Relaxed surfaces of MgAgSb (P4/nmm)

Miller indices refer to the conventional cell with roughly a = 4.5 Å, c = 6.6 Å. A slab's termination, or an adsorbate's site, needn't be the most stable one. Unless it was free, the lattice is the bulk crystal's, which may come from another functional.

A (001) slab (4 Ag, 4 Mg and 4 Sb atoms), relaxed in r2SCAN:
12
Lattice="4.3949 0 0 0 4.3949 0 0 0 25.4887" pbc="T T F"
Sb 3.296 3.296 7.264
Mg 1.099 1.099 7.378
Ag 3.296 1.099 9.33
Ag 1.099 3.296 9.33
Sb 1.099 1.099 11.239
Mg 3.296 3.296 11.374
Mg 1.099 1.099 14.114
Sb 3.296 3.296 14.249
Ag 3.296 1.099 16.158
Ag 1.099 3.296 16.158
Mg 3.296 3.296 18.111
Sb 1.099 1.099 18.225

A (111) slab (10 Ag, 10 Mg and 10 Sb atoms), relaxed in r2SCAN:
30
Lattice="6.2153 0 0 3.1077 7.5627 0 0 0 26.9871" pbc="T T F"
Sb 3.108 7.236 7.102
Mg 6.215 7.441 7.535
Ag 4.676 4.988 7.982
Ag 7.755 4.988 7.982
Sb 3.108 2.683 8.21
Mg 6.215 2.281 8.339
Mg 3.108 6.424 10.017
Sb 6.215 6.045 10.166
Ag 1.674 3.699 10.676
Ag 4.541 3.699 10.676
Mg 3.108 1.202 11.084
Sb 6.215 1.435 11.249
Sb 3.108 4.845 12.935
Mg 6.215 4.943 13.021
Ag 1.56 2.455 13.494
Ag 4.655 2.455 13.494
Mg 3.108 7.529 13.966
Sb 3.108 0.064 14.052
Sb 6.215 3.474 15.738
Mg 3.108 3.707 15.903
Ag 1.674 1.21 16.311
Ag 4.541 1.21 16.311
Sb 3.108 6.427 16.821
Mg 6.215 6.048 16.97
Mg 6.215 2.628 18.648
Sb 3.108 2.226 18.777
Ag 4.647 7.484 19.005
Ag 7.784 7.484 19.005
Mg 3.108 5.03 19.452
Sb 6.215 5.236 19.885

A (113) slab (12 Ag, 12 Mg and 12 Sb atoms), relaxed in r2SCAN:
36
Lattice="6.2153 0 0 3.1077 11.5955 0 0 0 25.1634" pbc="T T F"
Sb 6.215 10.705 7.323
Mg 3.108 10.75 7.604
Ag 1.629 1.419 8.104
Ag 4.586 1.419 8.104
Sb 3.108 3.855 8.234
Mg 6.215 3.788 8.794
Mg 6.215 8.375 9.14
Sb 3.108 8.322 9.169
Ag 4.747 10.67 10.059
Ag 7.684 10.67 10.059
Sb 6.215 1.377 10.511
Mg 3.108 1.719 10.511
Mg 3.108 5.558 10.54
Sb 6.215 5.917 10.8
Ag 4.577 8.163 11.777
Ag 7.854 8.163 11.777
Sb 6.215 10.463 12.452
Mg 6.215 3.344 12.59
Mg 3.108 10.556 12.573
Sb 3.108 3.437 12.711
Ag 4.746 5.736 13.386
Ag 7.685 5.736 13.386
Sb 3.108 7.983 14.364
Mg 6.215 8.341 14.624
Mg 3.108 0.585 14.653
Sb 6.215 0.927 14.652
Ag 1.639 3.229 15.104
Ag 4.576 3.229 15.104
Mg 3.108 5.524 16.024
Sb 6.215 5.577 15.994
Mg 3.108 10.111 16.369
Sb 6.215 10.045 16.929
Ag 1.629 0.885 17.059
Ag 4.586 0.885 17.059
Mg 6.215 3.149 17.559
Sb 3.108 3.195 17.841
